Relaxed structures from a DFT study of interstitial O inside the layer in free-standing monolayer 2H-MoS2

They can include metastable forms and reference structures, such as a clean host or a free molecule. Learned potentials proposed many of the starting structures, and made any amorphous part.

A slab (Mo81OS162, charge +1, net moment 1 μB), relaxed in r2SCAN+rVV10:
244
Lattice="28.5506 0 0 -14.2753 24.7256 0 0 0 19" pbc="T T F"
S 3.216 1.835 7.943
S 6.369 1.833 7.942
S 9.527 1.832 7.944
S 12.689 1.832 7.945
S 15.852 1.832 7.944
S 19.011 1.833 7.943
S 22.162 1.835 7.945
S 0.12 1.901 7.925
S 25.257 1.901 7.926
S -1.587 4.633 7.917
S 1.61 4.616 7.943
S 4.777 4.59 7.945
S 7.942 4.584 7.944
S 11.107 4.581 7.945
S 14.272 4.581 7.945
S 17.437 4.583 7.945
S 20.602 4.589 7.947
S 23.768 4.615 7.945
S -3.179 7.346 7.947
S 0.006 7.347 7.947
S 3.185 7.346 7.942
S 6.354 7.333 7.944
S 9.522 7.329 7.945
S 12.689 7.327 7.945
S 15.857 7.329 7.945
S 19.025 7.334 7.945
S 22.193 7.345 7.943
S -4.763 10.084 7.945
S -1.586 10.083 7.944
S 1.589 10.085 7.944
S 4.764 10.082 7.944
S 7.934 10.076 7.945
S 11.104 10.073 7.945
S 14.274 10.073 7.945
S 17.444 10.076 7.945
S 20.615 10.082 7.944
S -6.345 12.824 7.945
S -3.173 12.825 7.945
S 0 12.825 7.945
S 3.173 12.824 7.945
S 6.345 12.821 7.945
S 9.517 12.817 7.945
S 12.689 12.815 7.945
S 15.862 12.817 7.945
S 19.034 12.821 7.945
S -7.928 15.566 7.945
S -4.757 15.569 7.945
S -1.586 15.569 7.945
S 1.585 15.569 7.945
S 4.756 15.566 7.945
S 7.926 15.559 7.944
S 11.101 15.556 7.945
S 14.277 15.556 7.944
S 17.452 15.559 7.944
S -9.509 18.307 7.944
S -6.341 18.313 7.945
S -3.171 18.315 7.945
S -0.001 18.315 7.945
S 3.169 18.313 7.945
S 6.338 18.306 7.945
S 9.506 18.294 7.942
S 12.689 18.294 7.946
S 15.872 18.294 7.942
S -11.088 21.046 7.945
S 7.916 21.047 7.947
S 11.083 21.023 7.943
S 14.295 21.023 7.943
S -7.922 21.057 7.944
S -4.754 21.06 7.945
S -1.586 21.061 7.945
S 1.582 21.06 7.945
S 4.75 21.057 7.944
S 12.689 23.671 7.925
S -12.643 23.783 7.914
S -9.495 23.805 7.945
S -6.333 23.807 7.944
S -3.169 23.809 7.945
S -0.004 23.809 7.945
S 3.161 23.808 7.945
S 6.324 23.805 7.947
S 9.47 23.783 7.917
Mo 6.362 0.002 9.5
Mo 9.525 0 9.501
Mo 12.689 0 9.501
Mo 15.854 0 9.501
Mo 19.016 0.002 9.501
O 26.965 0.916 9.5
Mo 11.108 2.749 9.501
Mo 14.271 2.749 9.501
Mo 17.433 2.75 9.501
Mo 1.665 2.792 9.499
Mo 4.791 2.751 9.499
Mo 7.946 2.751 9.501
Mo 20.588 2.751 9.502
Mo 23.714 2.792 9.502
Mo -1.586 2.876 9.501
Mo -3.171 5.516 9.502
Mo -0.001 5.516 9.501
Mo 3.192 5.521 9.5
Mo 6.359 5.503 9.501
Mo 9.524 5.498 9.501
Mo 12.689 5.497 9.501
Mo 15.855 5.498 9.501
Mo 19.02 5.503 9.501
Mo 22.186 5.521 9.502
Mo 7.937 8.246 9.501
Mo 11.105 8.243 9.501
Mo 14.273 8.243 9.501
Mo 17.441 8.246 9.501
Mo -4.769 8.256 9.501
Mo -1.586 8.257 9.501
Mo 1.596 8.256 9.501
Mo 4.769 8.253 9.501
Mo 20.61 8.253 9.501
Mo -6.348 10.996 9.501
Mo -3.174 10.996 9.501
Mo 0.001 10.996 9.501
Mo 3.176 10.996 9.501
Mo 6.348 10.992 9.501
Mo 9.519 10.988 9.501
Mo 12.689 10.987 9.501
Mo 15.86 10.988 9.501
Mo 19.03 10.992 9.501
Mo -7.931 13.736 9.501
Mo -4.759 13.739 9.501
Mo -1.586 13.739 9.501
Mo 1.587 13.739 9.501
Mo 4.759 13.736 9.501
Mo 7.93 13.732 9.501
Mo 11.103 13.729 9.501
Mo 14.276 13.729 9.501
Mo 17.448 13.732 9.501
Mo -9.513 16.477 9.501
Mo -6.343 16.482 9.501
Mo -3.172 16.484 9.501
Mo -0.001 16.484 9.501
Mo 3.171 16.482 9.501
Mo 6.341 16.477 9.501
Mo 9.512 16.47 9.501
Mo 12.689 16.467 9.501
Mo 15.866 16.469 9.501
Mo -11.096 19.215 9.5
Mo -7.925 19.227 9.501
Mo -4.756 19.23 9.501
Mo -1.586 19.23 9.501
Mo 1.584 19.23 9.501
Mo 4.753 19.227 9.501
Mo 7.923 19.215 9.501
Mo 11.09 19.201 9.5
Mo 14.288 19.201 9.5
Mo 12.689 21.888 9.499
Mo -12.67 21.969 9.499
Mo -9.504 21.971 9.5
Mo -6.338 21.976 9.501
Mo -3.17 21.978 9.501
Mo -0.002 21.978 9.501
Mo 3.166 21.976 9.501
Mo 6.332 21.971 9.501
Mo 9.498 21.968 9.501
Mo -14.164 24.661 9.5
Mo -11.085 24.714 9.499
Mo 7.913 24.714 9.502
Mo 10.992 24.661 9.501
S 3.216 1.834 11.056
S 6.368 1.833 11.059
S 9.527 1.832 11.058
S 12.689 1.832 11.058
S 15.852 1.832 11.058
S 19.01 1.833 11.06
S 22.162 1.835 11.058
S 0.121 1.9 11.076
S 25.259 1.9 11.077
S -1.586 4.632 11.086
S 1.611 4.615 11.056
S 4.777 4.589 11.054
S 7.942 4.584 11.058
S 11.107 4.581 11.058
S 14.272 4.581 11.058
S 17.437 4.583 11.057
S 20.601 4.589 11.056
S 23.768 4.615 11.059
S -3.179 7.347 11.056
S 0.007 7.347 11.055
S 3.185 7.345 11.059
S 6.354 7.333 11.058
S 9.522 7.329 11.057
S 12.689 7.327 11.057
S 15.857 7.329 11.057
S 19.025 7.334 11.057
S 22.193 7.346 11.06
S -4.763 10.084 11.057
S -1.586 10.084 11.058
S 1.59 10.085 11.058
S 4.764 10.082 11.058
S 7.934 10.076 11.058
S 11.104 10.073 11.057
S 14.274 10.073 11.057
S 17.444 10.076 11.058
S 20.615 10.082 11.058
S -6.345 12.824 11.058
S -3.173 12.825 11.057
S 0 12.825 11.057
S 3.173 12.824 11.058
S 6.345 12.821 11.058
S 9.517 12.817 11.058
S 12.689 12.815 11.057
S 15.862 12.817 11.058
S 19.034 12.821 11.058
S -7.928 15.566 11.058
S -4.757 15.569 11.057
S -1.586 15.569 11.057
S 1.585 15.569 11.057
S 4.756 15.566 11.058
S 7.926 15.559 11.058
S 11.101 15.556 11.057
S 14.277 15.556 11.058
S 17.452 15.559 11.058
S -9.509 18.307 11.058
S -6.341 18.313 11.057
S -3.171 18.315 11.057
S -0.001 18.315 11.057
S 3.169 18.313 11.057
S 6.338 18.306 11.057
S 9.507 18.294 11.059
S 12.689 18.294 11.055
S 15.872 18.295 11.059
S -11.089 21.047 11.054
S 7.916 21.046 11.056
S 11.084 21.023 11.057
S 14.295 21.023 11.056
S -7.922 21.058 11.058
S -4.755 21.061 11.057
S -1.586 21.061 11.057
S 1.582 21.061 11.057
S 4.75 21.058 11.058
S 12.69 23.671 11.076
S -12.642 23.783 11.084
S -9.496 23.805 11.054
S -6.334 23.807 11.058
S -3.169 23.809 11.058
S -0.004 23.809 11.058
S 3.161 23.808 11.057
S 6.323 23.805 11.056
S 9.471 23.783 11.085

A slab (Mo36OS72), relaxed in rev-vdW-DF2:
109
Lattice="19.0201 0 0 -9.5101 16.4719 0 0 0 19" pbc="T T F"
S 3.208 1.83 7.933
S 6.352 1.827 7.93
S 9.5 1.827 7.93
S 12.644 1.83 7.934
S 0.132 1.906 7.893
S 15.719 1.906 7.894
S -1.585 4.617 7.906
S 1.604 4.608 7.934
S 4.764 4.58 7.934
S 7.926 4.576 7.933
S 11.087 4.58 7.934
S 14.247 4.607 7.934
S -3.171 7.334 7.933
S 0.002 7.335 7.933
S 3.174 7.332 7.93
S 6.342 7.32 7.932
S 9.51 7.32 7.933
S 12.678 7.332 7.93
S -4.75 10.068 7.931
S -1.584 10.07 7.931
S 1.581 10.068 7.931
S 4.747 10.057 7.93
S 7.926 10.056 7.934
S 11.104 10.057 7.93
S -6.328 12.802 7.932
S -3.165 12.809 7.931
S -0.003 12.809 7.931
S 3.159 12.802 7.933
S 6.322 12.779 7.933
S 9.529 12.779 7.933
S 7.926 15.404 7.893
S -7.888 15.535 7.905
S 4.719 15.536 7.906
S -4.741 15.551 7.932
S -1.584 15.552 7.931
S 1.573 15.551 7.933
O 17.436 0.915 9.498
Mo 4.78 2.745 9.501
Mo 7.926 2.745 9.502
Mo 11.071 2.745 9.502
Mo 1.654 2.785 9.501
Mo 14.197 2.785 9.502
Mo -1.584 2.853 9.5
Mo -3.165 5.508 9.502
Mo -0.004 5.508 9.501
Mo 3.183 5.511 9.501
Mo 6.345 5.493 9.501
Mo 9.507 5.493 9.502
Mo 12.668 5.511 9.502
Mo -4.757 8.243 9.502
Mo -1.584 8.246 9.502
Mo 1.588 8.243 9.502
Mo 4.756 8.236 9.502
Mo 7.926 8.231 9.501
Mo 11.096 8.236 9.502
Mo -6.334 10.975 9.501
Mo -3.167 10.982 9.502
Mo -0.002 10.982 9.502
Mo 3.165 10.975 9.502
Mo 6.329 10.959 9.501
Mo 9.523 10.959 9.501
Mo 7.926 13.647 9.501
Mo -7.907 13.721 9.5
Mo -4.746 13.721 9.501
Mo -1.584 13.724 9.501
Mo 1.577 13.721 9.502
Mo 4.738 13.721 9.501
Mo -9.415 16.417 9.5
Mo 6.247 16.417 9.5
Mo -6.326 16.459 9.5
Mo -3.161 16.47 9.501
Mo -0.007 16.47 9.502
Mo 3.157 16.459 9.502
S 3.207 1.829 11.068
S 6.352 1.826 11.073
S 9.499 1.827 11.073
S 12.644 1.829 11.069
S 0.131 1.905 11.107
S 15.721 1.905 11.107
S -1.584 4.616 11.096
S 1.604 4.607 11.069
S 4.764 4.58 11.069
S 7.926 4.576 11.071
S 11.087 4.58 11.07
S 14.248 4.607 11.069
S -3.171 7.334 11.07
S 0.003 7.334 11.07
S 3.174 7.332 11.073
S 6.342 7.32 11.07
S 9.51 7.32 11.071
S 12.678 7.332 11.074
S -4.75 10.068 11.072
S -1.584 10.07 11.072
S 1.582 10.068 11.072
S 4.747 10.058 11.073
S 7.926 10.056 11.069
S 11.104 10.058 11.073
S -6.328 12.803 11.07
S -3.166 12.809 11.072
S -0.003 12.809 11.072
S 3.16 12.803 11.07
S 6.322 12.779 11.069
S 9.529 12.779 11.068
S 7.926 15.406 11.107
S -7.889 15.536 11.095
S 4.72 15.536 11.096
S -4.742 15.551 11.069
S -1.585 15.552 11.072
S 1.573 15.551 11.07

A slab (Mo81OS162), relaxed in r2SCAN+rVV10:
244
Lattice="28.5506 0 0 -14.2753 24.7256 0 0 0 19" pbc="T T F"
S 3.216 1.833 7.943
S 6.367 1.83 7.936
S 9.526 1.83 7.935
S 12.689 1.83 7.934
S 15.853 1.83 7.935
S 19.013 1.83 7.936
S 22.165 1.833 7.944
S 0.135 1.909 7.905
S 25.244 1.909 7.906
S -1.586 4.619 7.92
S 1.609 4.615 7.943
S 4.774 4.587 7.94
S 7.94 4.582 7.936
S 11.106 4.579 7.934
S 14.272 4.579 7.934
S 17.439 4.581 7.936
S 20.606 4.587 7.941
S 23.77 4.614 7.944
S -3.176 7.344 7.941
S 0.004 7.344 7.941
S 3.182 7.345 7.936
S 6.352 7.332 7.936
S 9.52 7.328 7.934
S 12.689 7.327 7.934
S 15.858 7.328 7.934
S 19.027 7.332 7.936
S 22.197 7.345 7.936
S -4.761 10.083 7.937
S -1.586 10.083 7.937
S 1.588 10.084 7.936
S 4.762 10.082 7.935
S 7.933 10.076 7.934
S 11.104 10.073 7.934
S 14.275 10.073 7.934
S 17.446 10.076 7.934
S 20.616 10.082 7.935
S -6.344 12.825 7.935
S -3.172 12.826 7.936
S 0 12.826 7.936
S 3.172 12.825 7.935
S 6.343 12.821 7.934
S 9.516 12.818 7.934
S 12.689 12.817 7.934
S 15.862 12.818 7.934
S 19.035 12.821 7.934
S -7.927 15.566 7.935
S -4.757 15.569 7.935
S -1.586 15.57 7.935
S 1.584 15.569 7.935
S 4.755 15.566 7.935
S 7.925 15.561 7.935
S 11.101 15.559 7.936
S 14.277 15.559 7.936
S 17.453 15.561 7.935
S -9.508 18.309 7.936
S -6.34 18.313 7.936
S -3.171 18.314 7.935
S -0.001 18.314 7.935
S 3.168 18.313 7.936
S 6.337 18.308 7.937
S 9.505 18.297 7.936
S 12.69 18.298 7.94
S 15.874 18.297 7.936
S -11.088 21.049 7.94
S 7.918 21.05 7.941
S 11.083 21.025 7.943
S 14.296 21.024 7.943
S -7.921 21.057 7.937
S -4.754 21.06 7.936
S -1.586 21.061 7.935
S 1.582 21.06 7.936
S 4.75 21.057 7.937
S 12.69 23.654 7.905
S -12.654 23.789 7.919
S -9.498 23.804 7.941
S -6.334 23.805 7.936
S -3.169 23.807 7.935
S -0.003 23.807 7.935
S 3.162 23.807 7.937
S 6.328 23.804 7.941
S 9.483 23.789 7.92
Mo 6.362 -0.001 9.494
Mo 9.525 -0.002 9.492
Mo 12.689 -0.001 9.491
Mo 15.854 -0.002 9.492
Mo 19.017 -0.001 9.495
O 26.966 0.915 9.503
Mo 4.793 2.75 9.495
Mo 7.946 2.748 9.493
Mo 11.108 2.748 9.491
Mo 14.271 2.748 9.491
Mo 17.433 2.749 9.493
Mo 20.587 2.75 9.496
Mo 1.661 2.79 9.498
Mo 23.719 2.79 9.499
Mo -1.585 2.851 9.501
Mo -3.169 5.516 9.498
Mo -0.002 5.516 9.498
Mo 3.192 5.522 9.496
Mo 6.357 5.502 9.493
Mo 9.523 5.497 9.491
Mo 12.689 5.496 9.49
Mo 15.855 5.497 9.491
Mo 19.022 5.502 9.493
Mo 22.188 5.522 9.496
Mo 7.936 8.246 9.491
Mo 11.105 8.243 9.49
Mo 14.274 8.243 9.49
Mo 17.442 8.246 9.491
Mo -4.766 8.257 9.495
Mo -1.586 8.258 9.496
Mo 1.594 8.257 9.495
Mo 4.767 8.254 9.493
Mo 20.611 8.254 9.493
Mo -6.347 10.997 9.492
Mo -3.173 10.997 9.493
Mo 0 10.998 9.493
Mo 3.175 10.997 9.492
Mo 6.347 10.993 9.491
Mo 9.518 10.988 9.49
Mo 12.689 10.987 9.49
Mo 15.86 10.988 9.49
Mo 19.031 10.993 9.491
Mo -7.93 13.737 9.491
Mo -4.758 13.74 9.492
Mo -1.586 13.741 9.492
Mo 1.586 13.74 9.492
Mo 4.757 13.737 9.491
Mo 7.929 13.732 9.491
Mo 11.102 13.73 9.491
Mo 14.276 13.73 9.491
Mo 17.45 13.732 9.491
Mo -9.512 16.478 9.492
Mo -6.342 16.482 9.492
Mo -3.171 16.484 9.491
Mo -0.001 16.484 9.491
Mo 3.169 16.482 9.492
Mo 6.339 16.478 9.492
Mo 9.511 16.47 9.493
Mo 12.69 16.469 9.493
Mo 15.868 16.47 9.493
Mo -11.093 19.216 9.494
Mo -7.923 19.226 9.493
Mo -4.755 19.229 9.492
Mo -1.586 19.23 9.491
Mo 1.583 19.229 9.492
Mo 4.752 19.226 9.493
Mo 7.922 19.216 9.495
Mo 11.089 19.2 9.495
Mo 14.29 19.2 9.495
Mo 12.69 21.892 9.498
Mo -12.668 21.97 9.497
Mo -9.502 21.97 9.495
Mo -6.337 21.974 9.493
Mo -3.17 21.976 9.492
Mo -0.003 21.976 9.492
Mo 3.165 21.975 9.493
Mo 6.331 21.97 9.495
Mo 9.497 21.97 9.498
Mo -14.185 24.673 9.5
Mo -11.085 24.712 9.497
Mo 7.914 24.712 9.498
Mo 11.014 24.673 9.501
S 9.527 1.831 11.049
S 12.689 1.831 11.048
S 15.851 1.831 11.049
S 4.776 4.588 11.049
S 7.942 4.582 11.049
S 11.107 4.58 11.047
S 14.272 4.58 11.047
S 17.437 4.582 11.048
S 20.603 4.589 11.05
S 6.353 7.333 11.048
S 9.521 7.329 11.047
S 12.689 7.327 11.046
S 15.857 7.329 11.047
S 19.026 7.334 11.048
S -4.762 10.085 11.049
S 4.763 10.083 11.049
S 7.934 10.076 11.047
S 11.104 10.073 11.046
S 14.274 10.073 11.046
S 17.445 10.076 11.047
S 20.615 10.083 11.049
S -6.344 12.825 11.049
S -3.172 12.827 11.049
S 0 12.827 11.049
S 3.172 12.825 11.049
S 6.344 12.821 11.048
S 9.516 12.817 11.047
S 12.689 12.816 11.047
S 15.862 12.817 11.047
S 19.035 12.821 11.048
S -7.927 15.566 11.049
S -4.756 15.569 11.048
S -1.586 15.57 11.048
S 1.584 15.569 11.048
S 4.754 15.566 11.049
S 7.925 15.559 11.049
S 11.101 15.557 11.048
S 14.278 15.557 11.048
S 17.454 15.559 11.049
S -6.339 18.312 11.049
S -3.17 18.314 11.048
S -0.002 18.314 11.048
S 3.167 18.312 11.049
S 6.336 18.306 11.049
S 12.69 18.295 11.049
S -4.753 21.059 11.049
S -1.586 21.06 11.048
S 1.581 21.059 11.049
S -3.168 23.807 11.049
S -0.004 23.807 11.049
S 3.16 23.807 11.049
S 3.218 1.833 11.051
S 6.369 1.83 11.052
S 19.01 1.83 11.053
S 22.161 1.833 11.052
S 0.138 1.91 11.095
S 25.242 1.91 11.095
S -1.585 4.622 11.079
S 1.611 4.616 11.051
S 23.768 4.617 11.052
S -3.176 7.347 11.051
S 0.005 7.347 11.051
S 3.184 7.347 11.053
S 22.195 7.348 11.053
S -1.586 10.086 11.051
S 1.588 10.086 11.05
S -9.506 18.307 11.05
S 9.504 18.295 11.052
S 15.875 18.295 11.052
S -11.087 21.048 11.05
S 7.916 21.048 11.051
S 11.083 21.022 11.051
S 14.297 21.022 11.051
S -7.92 21.056 11.051
S 4.748 21.056 11.051
S 12.69 23.651 11.095
S -12.651 23.788 11.078
S -9.496 23.803 11.05
S -6.332 23.805 11.05
S 6.325 23.803 11.051
S 9.48 23.788 11.078

A slab (Mo36OS72, charge -1, net moment 1 μB), relaxed in rev-vdW-DF2:
109
Lattice="19.0201 0 0 -9.5101 16.4719 0 0 0 19" pbc="T T F"
S 3.203 1.827 7.933
S 6.35 1.825 7.93
S 9.5 1.825 7.93
S 12.647 1.828 7.933
S 0.119 1.899 7.894
S 15.731 1.899 7.894
S -1.586 4.629 7.905
S 1.599 4.606 7.933
S 4.761 4.579 7.934
S 7.925 4.577 7.932
S 11.089 4.579 7.934
S 14.25 4.605 7.933
S -3.171 7.341 7.931
S 0.001 7.341 7.931
S 3.171 7.332 7.93
S 6.341 7.32 7.932
S 9.509 7.32 7.932
S 12.679 7.332 7.93
S -4.75 10.069 7.93
S -1.585 10.075 7.928
S 1.58 10.069 7.93
S 4.746 10.06 7.93
S 7.925 10.059 7.934
S 11.104 10.06 7.93
S -6.323 12.8 7.931
S -3.162 12.807 7.928
S -0.007 12.807 7.928
S 3.153 12.801 7.931
S 6.321 12.784 7.933
S 9.529 12.784 7.933
S 7.925 15.419 7.894
S -7.879 15.53 7.906
S -4.737 15.547 7.93
S 1.567 15.548 7.931
S 4.709 15.53 7.905
S -1.585 15.551 7.93
O 17.435 0.915 9.499
Mo 4.777 2.744 9.501
Mo 7.925 2.745 9.501
Mo 11.073 2.744 9.5
Mo 1.648 2.781 9.5
Mo 14.203 2.781 9.5
Mo -1.585 2.87 9.5
Mo -3.163 5.518 9.5
Mo -0.008 5.518 9.5
Mo 3.179 5.51 9.501
Mo 6.343 5.493 9.501
Mo 9.507 5.493 9.501
Mo 12.67 5.51 9.5
Mo -4.756 8.247 9.501
Mo 1.586 8.247 9.5
Mo 4.754 8.236 9.501
Mo 7.925 8.232 9.501
Mo 11.096 8.236 9.501
Mo -1.585 8.255 9.5
Mo -6.331 10.975 9.501
Mo -3.166 10.983 9.501
Mo -0.004 10.984 9.501
Mo 3.161 10.975 9.501
Mo 6.328 10.963 9.501
Mo 9.522 10.963 9.501
Mo -7.897 13.719 9.5
Mo -4.738 13.717 9.5
Mo -1.585 13.722 9.5
Mo 1.569 13.717 9.5
Mo 4.728 13.72 9.5
Mo 7.925 13.654 9.5
Mo -9.402 16.409 9.5
Mo 6.232 16.409 9.5
Mo -6.32 16.451 9.5
Mo -3.16 16.467 9.5
Mo -0.01 16.467 9.5
Mo 3.15 16.452 9.5
S 3.203 1.827 11.068
S 6.35 1.825 11.071
S 9.5 1.825 11.071
S 12.647 1.828 11.068
S 0.118 1.898 11.106
S 15.732 1.899 11.106
S -1.585 4.628 11.095
S 1.599 4.605 11.068
S 4.761 4.579 11.067
S 7.925 4.577 11.069
S 11.089 4.579 11.067
S 14.251 4.605 11.068
S -3.171 7.341 11.07
S 0.001 7.341 11.07
S 3.171 7.332 11.071
S 6.341 7.32 11.069
S 9.509 7.32 11.069
S 12.679 7.332 11.071
S -4.75 10.069 11.071
S -1.585 10.075 11.073
S 1.58 10.069 11.071
S 4.746 10.06 11.071
S 7.925 10.059 11.067
S 11.104 10.06 11.071
S -6.323 12.801 11.07
S -3.162 12.807 11.073
S -0.007 12.807 11.073
S 3.154 12.801 11.07
S 6.321 12.784 11.068
S 9.529 12.784 11.068
S 7.925 15.42 11.106
S -7.879 15.53 11.095
S -4.737 15.548 11.07
S 1.568 15.548 11.07
S 4.709 15.531 11.095
S -1.585 15.551 11.071

A slab (Mo81OS162, charge -1, net moment 1 μB), relaxed in r2SCAN+rVV10:
244
Lattice="28.5506 0 0 -14.2753 24.7256 0 0 0 19" pbc="T T F"
S 3.215 1.831 7.947
S 6.366 1.829 7.943
S 9.526 1.83 7.944
S 12.689 1.83 7.944
S 15.852 1.83 7.944
S 19.012 1.829 7.943
S 22.164 1.832 7.947
S 0.131 1.908 7.906
S 25.247 1.908 7.906
S -1.587 4.626 7.922
S 1.607 4.616 7.947
S 4.773 4.587 7.947
S 7.939 4.581 7.945
S 11.106 4.58 7.945
S 14.272 4.58 7.945
S 17.439 4.581 7.945
S 20.605 4.587 7.947
S 23.771 4.616 7.947
S -3.176 7.349 7.945
S 0.004 7.349 7.945
S 3.181 7.346 7.943
S 6.351 7.332 7.945
S 9.52 7.328 7.945
S 12.689 7.327 7.945
S 15.858 7.328 7.945
S 19.027 7.332 7.945
S 22.197 7.346 7.943
S -4.759 10.087 7.944
S -1.586 10.087 7.944
S 1.587 10.087 7.944
S 4.762 10.082 7.944
S 7.933 10.076 7.945
S 11.104 10.073 7.945
S 14.275 10.073 7.945
S 17.446 10.076 7.945
S 20.617 10.082 7.944
S -6.344 12.826 7.944
S -3.172 12.828 7.945
S 0 12.828 7.945
S 3.172 12.826 7.944
S 6.343 12.821 7.944
S 9.516 12.818 7.945
S 12.689 12.817 7.945
S 15.862 12.818 7.945
S 19.035 12.821 7.944
S -7.926 15.566 7.944
S -4.756 15.569 7.945
S -1.586 15.57 7.944
S 1.584 15.569 7.945
S 4.754 15.566 7.944
S 7.925 15.561 7.944
S 11.101 15.559 7.945
S 14.278 15.559 7.945
S 17.454 15.561 7.944
S -9.508 18.306 7.945
S -6.339 18.312 7.945
S -3.17 18.314 7.944
S -0.002 18.314 7.944
S 3.166 18.312 7.945
S 6.336 18.306 7.945
S 9.504 18.297 7.943
S 12.689 18.298 7.947
S 15.874 18.297 7.943
S -11.085 21.048 7.946
S 7.914 21.048 7.946
S 11.082 21.026 7.947
S 14.296 21.026 7.947
S -7.919 21.056 7.944
S -4.753 21.059 7.945
S -1.586 21.06 7.945
S 1.58 21.059 7.945
S 4.747 21.056 7.944
S 12.69 23.658 7.906
S -12.649 23.786 7.922
S -9.495 23.802 7.945
S -6.332 23.804 7.944
S -3.168 23.807 7.944
S -0.004 23.807 7.944
S 3.16 23.807 7.945
S 6.323 23.802 7.946
S 9.477 23.786 7.921
Mo 9.525 -0.002 9.501
Mo 12.689 -0.002 9.501
Mo 15.853 -0.002 9.501
O 26.965 0.916 9.499
Mo 4.79 2.749 9.501
Mo 7.945 2.747 9.501
Mo 11.107 2.747 9.501
Mo 14.271 2.747 9.501
Mo 17.433 2.748 9.501
Mo 20.588 2.749 9.5
Mo 1.66 2.79 9.5
Mo 23.718 2.79 9.5
Mo -1.586 2.858 9.5
Mo -3.168 5.521 9.5
Mo -0.006 5.521 9.5
Mo 3.19 5.521 9.501
Mo 6.356 5.501 9.501
Mo 9.522 5.497 9.501
Mo 12.689 5.496 9.501
Mo 15.856 5.497 9.501
Mo 19.022 5.501 9.501
Mo 22.188 5.521 9.5
Mo 7.935 8.246 9.501
Mo 11.105 8.243 9.501
Mo 14.274 8.243 9.501
Mo 17.443 8.246 9.501
Mo -4.765 8.259 9.501
Mo -1.586 8.263 9.5
Mo 1.593 8.259 9.501
Mo 4.766 8.254 9.501
Mo 20.613 8.254 9.501
Mo -6.347 10.998 9.501
Mo -3.172 11 9.501
Mo 0 11 9.501
Mo 3.175 10.998 9.501
Mo 6.347 10.993 9.501
Mo 9.518 10.989 9.501
Mo 12.689 10.987 9.501
Mo 15.861 10.989 9.501
Mo 19.031 10.993 9.501
Mo -7.929 13.737 9.501
Mo -4.758 13.74 9.501
Mo -1.586 13.742 9.501
Mo 1.586 13.74 9.501
Mo 4.757 13.737 9.501
Mo 7.929 13.733 9.501
Mo 11.102 13.731 9.501
Mo 14.276 13.731 9.501
Mo 17.45 13.733 9.501
Mo -9.511 16.477 9.501
Mo -6.341 16.482 9.501
Mo -3.171 16.484 9.501
Mo -0.001 16.484 9.501
Mo 3.169 16.482 9.501
Mo 6.338 16.477 9.501
Mo 9.51 16.471 9.501
Mo 12.689 16.471 9.501
Mo 15.868 16.471 9.501
Mo -11.092 19.217 9.501
Mo -7.923 19.225 9.501
Mo -4.754 19.228 9.501
Mo -1.586 19.23 9.501
Mo 1.582 19.228 9.501
Mo 4.75 19.225 9.501
Mo 7.919 19.217 9.501
Mo 11.089 19.202 9.501
Mo 14.289 19.202 9.501
Mo 12.689 21.893 9.5
Mo -12.664 21.969 9.5
Mo -9.499 21.968 9.5
Mo -6.335 21.973 9.501
Mo -3.169 21.976 9.501
Mo -0.003 21.976 9.501
Mo 3.163 21.974 9.501
Mo 6.327 21.968 9.5
Mo 9.492 21.97 9.5
Mo -14.18 24.67 9.5
Mo -11.083 24.707 9.5
Mo -7.912 24.723 9.501
Mo 4.74 24.723 9.5
Mo 7.911 24.708 9.5
Mo 11.008 24.671 9.5
S 3.214 1.831 11.054
S 6.366 1.829 11.058
S 9.526 1.83 11.057
S 12.689 1.83 11.057
S 15.852 1.83 11.057
S 19.012 1.829 11.058
S 22.164 1.832 11.054
S 0.131 1.907 11.094
S 25.248 1.907 11.093
S -1.587 4.626 11.078
S 1.607 4.616 11.054
S 4.773 4.587 11.054
S 7.939 4.581 11.056
S 11.106 4.58 11.056
S 14.272 4.58 11.056
S 17.439 4.581 11.056
S 20.605 4.587 11.054
S 23.771 4.616 11.054
S -3.176 7.349 11.055
S 0.004 7.349 11.055
S 3.181 7.346 11.058
S 6.351 7.332 11.056
S 9.52 7.328 11.056
S 12.689 7.327 11.056
S 15.858 7.328 11.056
S 19.027 7.332 11.056
S 22.197 7.346 11.058
S -4.759 10.087 11.057
S -1.586 10.087 11.057
S 1.587 10.087 11.057
S 4.762 10.082 11.057
S 7.933 10.076 11.056
S 11.104 10.073 11.056
S 14.275 10.073 11.056
S 17.446 10.076 11.056
S 20.617 10.082 11.057
S -6.344 12.826 11.057
S -3.172 12.828 11.057
S 0 12.828 11.057
S 3.172 12.826 11.057
S 6.343 12.821 11.057
S 9.516 12.818 11.056
S 12.689 12.817 11.056
S 15.862 12.818 11.056
S 19.035 12.821 11.057
S -7.926 15.566 11.057
S -4.756 15.569 11.057
S -1.586 15.57 11.057
S 1.584 15.569 11.057
S 4.754 15.566 11.057
S 7.925 15.561 11.057
S 11.101 15.559 11.056
S 14.278 15.559 11.056
S 17.454 15.561 11.057
S -9.508 18.306 11.056
S -6.339 18.312 11.057
S -3.17 18.314 11.057
S -0.002 18.314 11.057
S 3.166 18.312 11.057
S 6.336 18.306 11.056
S 9.504 18.298 11.058
S 12.689 18.298 11.054
S 15.874 18.298 11.058
S -11.085 21.048 11.055
S 7.914 21.048 11.055
S 11.082 21.026 11.054
S 14.296 21.026 11.054
S -7.919 21.056 11.057
S -4.753 21.059 11.057
S -1.586 21.06 11.057
S 1.58 21.059 11.057
S 4.747 21.056 11.057
S 12.689 23.659 11.094
S -12.649 23.786 11.079
S -9.495 23.802 11.055
S -6.332 23.804 11.057
S -3.168 23.807 11.057
S -0.004 23.807 11.057
S 3.16 23.807 11.056
S 6.324 23.802 11.055
S 9.477 23.787 11.079
